Relaxed structures: Pnnm NiSb2(101) on P21/c As2Se3(010)

4 cells of NiSb2(101) on 3 of As2Se3(010), with [010] along [101]; the film is strained by +0.2% and −3.8% in the plane and +1.7% along its normal. The learned potential PET-MAD placed the film on the substrate, for up to three pairs of terminations. DFT then relaxed up to 6 Å on each side of the interface, with the rest of the substrate held and the rest of the film rigid, and the same atoms of each slab alone.

The interface (60 As, 32 Ni, 64 Sb and 90 Se atoms), relaxed in r2SCAN+rVV10:
246
Lattice="-0.1093 12.1222 0 -12.9189 0 0 0 0 50.4" pbc="T T F"
Se -10.605 10.37 7.25
Se -6.299 10.37 7.25
Se -1.993 10.37 7.25
Se -10.54 4.961 7.405
Se -6.233 4.961 7.405
Se -1.927 4.961 7.405
As -9.066 12.05 8.099
As -4.759 12.05 8.099
As -0.453 12.05 8.099
As -8.979 3.297 8.242
As -4.673 3.297 8.242
As -0.366 3.297 8.242
Se -12.588 7.639 8.299
Se -8.281 7.639 8.299
Se -3.975 7.639 8.299
Se -10.387 1.573 9.238
Se -6.081 1.573 9.238
Se -1.774 1.573 9.238
As -11.174 9.346 9.333
As -6.867 9.346 9.333
As -2.561 9.346 9.333
As -11.174 6.024 9.452
As -6.868 6.024 9.452
As -2.561 6.024 9.452
Se -12.748 11.004 10.157
Se -8.441 11.004 10.157
Se -4.135 11.004 10.157
Se -12.702 4.325 10.334
Se -8.396 4.325 10.334
Se -4.09 4.325 10.334
Se -8.796 7.921 12.234
Se -4.489 7.921 12.234
Se -0.183 7.921 12.234
Se -8.742 1.185 12.519
Se -4.435 1.185 12.519
Se -0.129 1.185 12.519
As -10.304 6.195 13.082
As -5.997 6.195 13.082
As -1.691 6.195 13.082
As -10.311 2.859 13.3
As -6.005 2.859 13.3
As -1.698 2.859 13.3
Se -11.113 10.65 13.346
Se -6.807 10.65 13.346
Se -2.501 10.65 13.346
Se -8.906 4.589 14.307
Se -4.599 4.589 14.307
Se -0.293 4.589 14.307
As -12.519 8.92 14.353
As -8.212 8.92 14.353
As -3.906 8.92 14.353
As -12.402 0.134 14.571
As -8.096 0.134 14.571
As -3.79 0.134 14.571
Se -10.949 7.246 15.134
Se -6.643 7.246 15.134
Se -2.337 7.246 15.134
Se -10.894 1.86 15.419
Se -6.588 1.86 15.419
Se -2.281 1.86 15.419
Se -10.747 10.262 17.225
Se -6.441 10.262 17.225
Se -2.134 10.262 17.225
Se -10.692 4.877 17.51
Se -6.385 4.877 17.51
Se -2.079 4.877 17.51
As -9.239 11.988 18.072
As -4.932 11.988 18.072
As -0.626 11.988 18.072
As -9.122 3.203 18.291
As -4.816 3.203 18.291
As -0.51 3.203 18.291
Se -12.735 7.533 18.337
Se -8.429 7.533 18.337
Se -4.123 7.533 18.337
Se -10.527 1.472 19.298
Se -6.221 1.472 19.298
Se -1.915 1.472 19.298
As -11.33 9.264 19.344
As -7.024 9.264 19.344
As -2.717 9.264 19.344
As -11.337 5.927 19.562
As -7.031 5.927 19.562
As -2.725 5.927 19.562
Se -12.899 10.938 20.125
Se -8.593 10.938 20.125
Se -4.287 10.938 20.125
Se -12.845 4.201 20.41
Se -8.539 4.201 20.41
Se -4.233 4.201 20.41
Se -8.796 7.921 22.216
Se -4.489 7.921 22.216
Se -0.183 7.921 22.216
Se -8.742 1.185 22.501
Se -4.435 1.185 22.501
Se -0.129 1.185 22.501
As -10.304 6.195 23.063
As -5.997 6.195 23.063
As -1.691 6.195 23.063
As -10.311 2.859 23.282
As -6.005 2.859 23.282
As -1.698 2.859 23.282
Se -11.113 10.65 23.328
Se -6.807 10.65 23.328
Se -2.501 10.65 23.328
Se -8.906 4.589 24.288
Se -4.599 4.589 24.288
Se -0.293 4.589 24.288
As -12.519 8.92 24.335
As -8.212 8.92 24.335
As -3.906 8.92 24.335
As -12.402 0.134 24.553
As -8.096 0.134 24.553
As -3.79 0.134 24.553
Se -10.949 7.246 25.116
Se -6.643 7.246 25.116
Se -2.337 7.246 25.116
Se -10.894 1.86 25.401
Se -6.588 1.86 25.401
Se -2.281 1.86 25.401
Se -2.054 10.327 27.216
Se -6.44 10.37 27.199
Se -10.595 10.319 27.345
Se -10.553 4.899 27.406
Se -1.993 4.927 27.389
Se -6.414 4.933 27.584
As -4.86 12.005 27.97
As -0.555 12.071 28.009
As -4.749 3.279 28.161
As -0.42 3.311 28.188
As -9.095 12.015 28.182
As -9.058 3.253 28.341
Se -12.67 7.685 28.276
Se -4.081 7.598 28.39
Se -8.303 7.598 28.551
Se -10.509 1.51 29.247
Se -6.095 1.524 29.201
Se -1.836 1.576 29.19
As -11.217 6.067 29.414
As -6.843 9.339 29.441
As -2.632 9.313 29.355
As -2.623 5.974 29.518
As -11.344 9.352 29.457
As -6.951 5.921 29.708
Se -4.225 10.989 30.096
Se -12.908 11.073 30.141
Se -4.132 4.228 30.306
Se -12.805 4.418 30.308
Se -8.463 10.98 30.318
Se -8.751 4.374 30.511
Sb -3.236 7.153 32.43
Sb -12.931 8.46 32.406
Sb -6.472 8.473 32.444
Sb -9.66 1.061 32.452
Sb -6.351 2.372 32.48
Sb -9.69 7.172 32.46
Sb -3.183 1.119 32.571
Sb -12.919 2.368 32.585
Ni -8.633 3.26 33.038
Ni -11.841 0.258 33.248
Ni -11.892 6.346 33.212
Ni -5.442 6.348 33.23
Ni -8.687 9.308 33.213
Ni -2.234 9.274 33.213
Ni -5.373 0.281 33.314
Ni -2.184 3.245 33.304
Sb -10.951 4.099 33.702
Sb -7.75 5.51 33.729
Sb -1.287 5.51 33.705
Sb -11.022 10.133 33.71
Sb -4.549 10.147 33.703
Sb -1.34 11.518 33.733
Sb -7.785 11.556 33.744
Sb -4.496 4.111 33.785
Sb -8.461 2.439 35.427
Sb -11.667 1.119 35.543
Sb -11.715 7.175 35.525
Sb -5.263 7.17 35.548
Sb -8.515 8.502 35.537
Sb -2.047 8.496 35.544
Sb -5.207 1.142 35.587
Sb -1.993 2.419 35.59
Ni -1.032 0.233 36.222
Ni -7.496 0.264 36.203
Ni -10.736 3.309 36.191
Ni -4.283 3.323 36.246
Ni -7.547 6.311 36.204
Ni -1.082 6.313 36.198
Ni -10.807 9.367 36.207
Ni -4.349 9.363 36.201
Sb -6.615 4.115 36.894
Sb -0.115 4.135 36.907
Sb -9.841 5.499 36.902
Sb -3.377 5.512 36.91
Sb -6.653 10.192 36.901
Sb -0.19 10.179 36.91
Sb -3.44 11.549 36.911
Sb -9.893 11.562 36.906
Sb -7.403 1.1 38.609
Sb -0.943 1.1 38.609
Sb -10.647 2.468 38.617
Sb -4.187 2.468 38.617
Sb -7.457 7.161 38.609
Sb -0.998 7.161 38.609
Sb -10.701 8.529 38.617
Sb -4.242 8.529 38.617
Ni -9.688 0.283 39.333
Ni -3.228 0.283 39.333
Ni -12.946 3.291 39.334
Ni -6.486 3.291 39.334
Ni -9.742 6.344 39.333
Ni -3.283 6.344 39.333
Ni -13 9.352 39.334
Ni -6.541 9.352 39.334
Sb -8.78 4.149 39.976
Sb -2.321 4.149 39.976
Sb -12.029 5.498 39.976
Sb -5.57 5.498 39.976
Sb -8.835 10.21 39.976
Sb -2.376 10.21 39.976
Sb -12.084 11.559 39.976
Sb -5.624 11.559 39.976
Sb -9.494 1.071 41.841
Sb -3.034 1.071 41.841
Sb -12.745 2.513 41.845
Sb -6.285 2.513 41.845
Sb -9.549 7.132 41.841
Sb -3.089 7.132 41.841
Sb -12.799 8.574 41.845
Sb -6.34 8.574 41.845
Ni -11.828 0.226 42.289
Ni -5.369 0.226 42.289
Ni -8.629 3.369 42.291
Ni -2.17 3.369 42.291
Ni -11.883 6.287 42.289
Ni -5.423 6.287 42.289
Ni -8.684 9.43 42.291
Ni -2.225 9.43 42.291
Sb -10.826 4.197 43.154
Sb -4.367 4.197 43.154
Sb -7.61 5.467 43.157
Sb -1.151 5.467 43.157
Sb -10.881 10.258 43.154
Sb -4.422 10.258 43.154
Sb -7.665 11.528 43.157
Sb -1.205 11.528 43.157

The strained slab of Pnnm NiSb2(101) alone (32 Ni and 64 Sb atoms), relaxed in r2SCAN+rVV10:
96
Lattice="-0.1093 12.1222 0 -12.9189 0 0 0 0 24" pbc="T T F"
Sb -9.732 1.112 6.712
Sb -3.273 1.112 6.712
Sb -6.517 2.444 6.713
Sb -0.058 2.444 6.713
Sb -9.787 7.174 6.712
Sb -3.327 7.174 6.712
Sb -6.572 8.505 6.713
Sb -0.112 8.505 6.713
Ni -11.929 0.32 7.499
Ni -5.47 0.32 7.499
Ni -8.724 3.245 7.498
Ni -2.265 3.245 7.498
Ni -11.984 6.381 7.499
Ni -5.524 6.381 7.499
Ni -8.779 9.306 7.498
Ni -2.32 9.306 7.498
Sb -11.045 4.115 7.939
Sb -4.585 4.115 7.939
Sb -7.835 5.52 7.939
Sb -1.376 5.52 7.939
Sb -11.099 10.176 7.939
Sb -4.64 10.176 7.939
Sb -7.89 11.581 7.939
Sb -1.43 11.581 7.939
Sb -11.699 1.134 9.787
Sb -5.24 1.134 9.787
Sb -8.483 2.447 9.789
Sb -2.024 2.447 9.789
Sb -11.754 7.195 9.787
Sb -5.294 7.195 9.787
Sb -8.538 8.508 9.789
Sb -2.079 8.508 9.789
Ni -7.523 0.262 10.44
Ni -1.063 0.262 10.44
Ni -10.779 3.324 10.443
Ni -4.32 3.324 10.443
Ni -7.577 6.323 10.44
Ni -1.118 6.323 10.44
Ni -10.834 9.385 10.443
Ni -4.374 9.385 10.443
Sb -6.622 4.147 11.14
Sb -0.163 4.147 11.14
Sb -9.872 5.511 11.139
Sb -3.412 5.511 11.139
Sb -6.677 10.208 11.14
Sb -0.217 10.208 11.14
Sb -9.926 11.572 11.139
Sb -3.467 11.572 11.139
Sb -7.446 1.115 12.846
Sb -0.987 1.115 12.846
Sb -7.501 7.176 12.846
Sb -1.041 7.176 12.846
Sb -10.69 2.483 12.854
Sb -4.231 2.483 12.854
Sb -10.745 8.544 12.854
Sb -4.285 8.544 12.854
Ni -9.731 0.298 13.569
Ni -3.272 0.298 13.569
Ni -6.53 3.306 13.57
Ni -0.07 3.306 13.57
Ni -9.786 6.359 13.569
Ni -3.327 6.359 13.569
Ni -6.584 9.367 13.57
Ni -0.125 9.367 13.57
Sb -8.824 4.165 14.213
Sb -2.365 4.165 14.213
Sb -12.072 5.513 14.212
Sb -5.613 5.513 14.212
Sb -8.879 10.226 14.213
Sb -2.419 10.226 14.213
Sb -12.127 11.575 14.212
Sb -5.668 11.575 14.212
Sb -9.537 1.087 16.077
Sb -3.078 1.087 16.077
Sb -12.788 2.528 16.081
Sb -6.329 2.528 16.081
Sb -9.592 7.148 16.077
Sb -3.133 7.148 16.077
Sb -12.843 8.589 16.081
Sb -6.383 8.589 16.081
Ni -11.871 0.241 16.525
Ni -5.412 0.241 16.525
Ni -8.673 3.385 16.527
Ni -2.213 3.385 16.527
Ni -11.926 6.302 16.525
Ni -5.467 6.302 16.525
Ni -8.727 9.446 16.527
Ni -2.268 9.446 16.527
Sb -10.87 4.212 17.39
Sb -4.41 4.212 17.39
Sb -7.654 5.482 17.393
Sb -1.194 5.482 17.393
Sb -10.925 10.273 17.39
Sb -4.465 10.273 17.39
Sb -7.708 11.543 17.393
Sb -1.249 11.543 17.393
